Relaxed structures: Pm-3n W(100) on Pm-3m Ca3SnO(100)

2 cells of W(100) on 2 of Ca3SnO(100), with [010] along [001]; the film is strained by −4.5% and −4.5% in the plane and +2.9% along its normal. The learned potential PET-MAD placed the film on the substrate, for up to three pairs of terminations. DFT then relaxed up to 6 Å on each side of the interface, with the rest of the substrate held and the rest of the film rigid, and the same atoms of each slab alone.

The interface (Ca30O10Sn10W40), relaxed in r2SCAN+rVV10:
90
Lattice="0 4.8088 0 -9.6175 0 0 0 0 51.2" pbc="T T F"
O -2.347 2.407 6.84
Ca -0.239 2.405 6.89
Ca -2.869 4.805 6.854
Sn -0.009 0.001 8.968
Ca -6.953 2.404 9.072
Ca -2.686 2.403 9.126
Sn -4.825 0 9.303
Ca -0.005 2.406 11.405
Ca -7.229 0.001 11.492
Ca -2.39 0.001 11.531
O -7.233 2.403 11.48
Ca -4.811 2.406 11.619
O -2.388 2.403 11.557
Sn -4.809 0 13.917
Sn 0 0 13.917
Ca -7.213 2.404 13.917
Ca -2.404 2.404 13.917
Ca -7.213 0 16.321
Ca -2.404 0 16.321
O -7.213 2.404 16.321
Ca -4.809 2.404 16.321
O -2.404 2.404 16.321
Ca 0 2.404 16.321
Sn -4.809 0 18.726
Sn 0 0 18.726
Ca -7.213 2.404 18.726
Ca -2.404 2.404 18.726
Ca -7.213 0 21.13
Ca -2.404 0 21.13
O -7.213 2.404 21.13
Ca -4.809 2.404 21.13
O -2.404 2.404 21.13
Ca 0 2.404 21.13
Sn -4.809 0 23.534
Sn 0 0 23.534
Ca -7.213 2.404 23.534
Ca -2.404 2.404 23.534
Ca -9.61 2.402 25.948
O -7.212 2.397 25.905
Ca -4.814 2.402 25.947
O -2.403 2.404 25.914
Ca -2.402 4.806 25.923
Ca -7.213 4.797 25.961
Sn -4.768 0.019 28.132
Sn -0.038 0.02 28.136
Ca -2.402 2.375 28.469
Ca -7.21 2.303 28.57
O -7.206 2.651 30.851
Ca -9.258 4.052 31.075
Ca -5.155 4.057 31.075
W -7.204 2.089 32.661
W -2.397 1.995 32.806
W -2.395 4.394 33.799
W -7.204 4.426 33.885
W -9.588 0.835 34.033
W -4.822 0.834 34.034
W -9.591 3.21 34.076
W -4.817 3.21 34.075
W -7.204 2.014 35.334
W -2.395 2.003 35.261
W -3.588 4.419 36.532
W -1.203 4.419 36.532
W -4.791 2.012 36.6
W 0 2.012 36.6
W -8.403 4.42 36.55
W -6.005 4.42 36.551
W -7.204 2.016 37.883
W -2.395 2.016 37.876
W -9.609 0.817 39.163
W -4.801 0.817 39.163
W -9.608 3.217 39.162
W -4.799 3.217 39.162
W -7.204 4.421 39.163
W -2.395 4.421 39.163
W -7.204 2.017 40.479
W -2.395 2.017 40.479
W -9.607 2.016 41.706
W -4.798 2.016 41.706
W -8.397 4.42 41.737
W -6.006 4.421 41.736
W -3.589 4.42 41.737
W -1.197 4.421 41.736
W -7.201 2.012 43.195
W -2.392 2.012 43.195
W -9.605 3.22 44.137
W -4.797 3.22 44.137
W -9.6 0.816 44.154
W -4.791 0.816 44.154
W -7.198 4.426 44.367
W -2.389 4.426 44.367

The strained slab of Pm-3n W(100) alone (W40), relaxed in r2SCAN+rVV10:
40
Lattice="0 4.8088 0 -9.6175 0 0 0 0 25.6" pbc="T T F"
W -7.205 2.023 7.058
W -2.396 2.023 7.058
W -7.204 4.428 8.086
W -2.396 4.428 8.086
W -9.608 0.839 8.253
W -4.8 0.84 8.253
W -9.609 3.208 8.252
W -4.801 3.208 8.252
W -7.204 2.024 9.518
W -2.396 2.024 9.518
W -9.609 2.023 10.824
W -4.8 2.023 10.824
W -8.402 4.428 10.76
W -6.006 4.428 10.76
W -3.594 4.428 10.76
W -1.198 4.428 10.76
W -7.204 2.023 12.117
W -2.396 2.023 12.117
W -9.61 0.823 13.386
W -4.801 0.823 13.386
W -9.608 3.223 13.385
W -4.799 3.223 13.385
W -7.204 4.427 13.387
W -2.395 4.427 13.387
W -7.204 2.022 14.703
W -2.395 2.022 14.703
W -9.607 2.022 15.93
W -4.798 2.022 15.93
W -8.398 4.426 15.96
W -6.006 4.427 15.96
W -3.589 4.426 15.96
W -1.197 4.427 15.96
W -7.201 2.018 17.419
W -2.392 2.018 17.419
W -9.6 0.821 18.377
W -4.792 0.821 18.377
W -9.606 3.225 18.361
W -4.797 3.225 18.361
W -7.198 4.432 18.59
W -2.389 4.432 18.59

The interface (Ca30O10Sn10W40), relaxed in r2SCAN+rVV10:
90
Lattice="0 4.8088 0 -9.6175 0 0 0 0 51.2" pbc="T T F"
O -2.347 2.407 6.806
Ca -2.869 4.805 6.821
Ca -0.239 2.405 6.856
Sn -0.009 0.001 8.935
Ca -6.953 2.404 9.038
Ca -2.686 2.403 9.092
Sn -4.825 0 9.269
O -7.233 2.403 11.446
Ca -0.005 2.406 11.371
Ca -7.229 0.001 11.458
Ca -2.39 0.001 11.497
O -2.388 2.403 11.523
Ca -4.811 2.406 11.586
Sn -4.809 0 13.883
Sn 0 0 13.883
Ca -7.213 2.404 13.883
Ca -2.404 2.404 13.883
Ca -7.213 0 16.288
Ca -2.404 0 16.288
O -7.213 2.404 16.288
Ca -4.809 2.404 16.288
O -2.404 2.404 16.288
Ca 0 2.404 16.288
Sn -4.809 0 18.692
Sn 0 0 18.692
Ca -7.213 2.404 18.692
Ca -2.404 2.404 18.692
Ca -7.213 0 21.096
Ca -2.404 0 21.096
O -7.213 2.404 21.096
Ca -4.809 2.404 21.096
O -2.404 2.404 21.096
Ca 0 2.404 21.096
Sn -4.809 0 23.501
Sn 0 0 23.501
Ca -7.213 2.404 23.501
Ca -2.404 2.404 23.501
Ca -7.219 0 25.765
O -2.413 2.405 25.752
O -7.218 2.405 25.865
Ca -4.706 2.405 25.958
Ca -0.118 2.405 25.951
Ca -2.415 0 26.124
Sn -9.474 0.001 28.237
Ca -7.228 2.405 28.19
Sn -4.992 0.001 28.252
Ca -7.251 0.001 30.394
Ca -4.586 2.406 30.609
Ca -0.292 2.406 30.573
O -7.257 2.406 30.661
W -7.254 2.406 32.639
W -3.646 0.002 33.097
W -1.247 0.003 33.087
W -2.44 2.406 33.069
W -8.463 0.002 33.227
W -6.047 0.002 33.229
W -9.589 2.407 34.071
W -4.913 2.406 34.069
W -4.838 0.002 35.619
W -0.052 0.002 35.617
W -7.254 1.212 35.618
W -2.445 1.214 35.594
W -7.254 3.601 35.618
W -2.445 3.599 35.594
W -4.847 2.406 36.811
W -0.045 2.407 36.812
W -8.459 0.003 38.177
W -6.05 0.002 38.176
W -3.65 0.003 38.177
W -1.241 0.002 38.176
W -7.256 2.407 38.177
W -2.447 2.407 38.177
W -4.85 2.408 39.455
W -0.042 2.408 39.455
W -4.85 0.004 40.742
W -0.041 0.004 40.742
W -7.255 1.213 40.781
W -2.446 1.213 40.781
W -7.254 3.6 40.782
W -2.446 3.6 40.782
W -4.849 2.408 42.044
W -0.04 2.408 42.044
W -8.45 0.006 43.255
W -6.052 0.002 43.256
W -3.641 0.006 43.255
W -1.243 0.002 43.256
W -7.252 2.409 43.49
W -2.443 2.409 43.49
W -4.847 2.405 44.501
W -0.038 2.405 44.501

The strained slab of Pm-3n W(100) alone (W40), relaxed in r2SCAN+rVV10:
40
Lattice="0 4.8088 0 -9.6175 0 0 0 0 25.6" pbc="T T F"
W -7.271 2.411 7.061
W -2.462 2.411 7.061
W -8.475 0.007 7.251
W -6.065 0.006 7.25
W -3.666 0.006 7.251
W -1.256 0.007 7.25
W -4.867 2.41 8.158
W -0.059 2.411 8.158
W -4.867 0.006 9.691
W -0.059 0.006 9.691
W -7.271 1.22 9.657
W -2.463 1.22 9.657
W -7.271 3.601 9.657
W -2.462 3.601 9.657
W -4.867 2.41 10.897
W -0.058 2.41 10.897
W -8.475 0.006 12.245
W -6.066 0.006 12.245
W -3.666 0.006 12.245
W -1.257 0.006 12.245
W -7.272 2.41 12.245
W -2.463 2.41 12.245
W -4.866 2.412 13.523
W -0.058 2.412 13.523
W -4.866 0.007 14.81
W -0.057 0.007 14.81
W -7.271 1.216 14.849
W -2.463 1.216 14.849
W -7.271 3.604 14.85
W -2.462 3.604 14.85
W -4.865 2.412 16.112
W -0.057 2.412 16.112
W -8.466 0.009 17.323
W -6.068 0.006 17.325
W -3.657 0.009 17.323
W -1.259 0.006 17.325
W -7.268 2.413 17.559
W -2.46 2.413 17.559
W -4.863 2.409 18.57
W -0.054 2.409 18.57
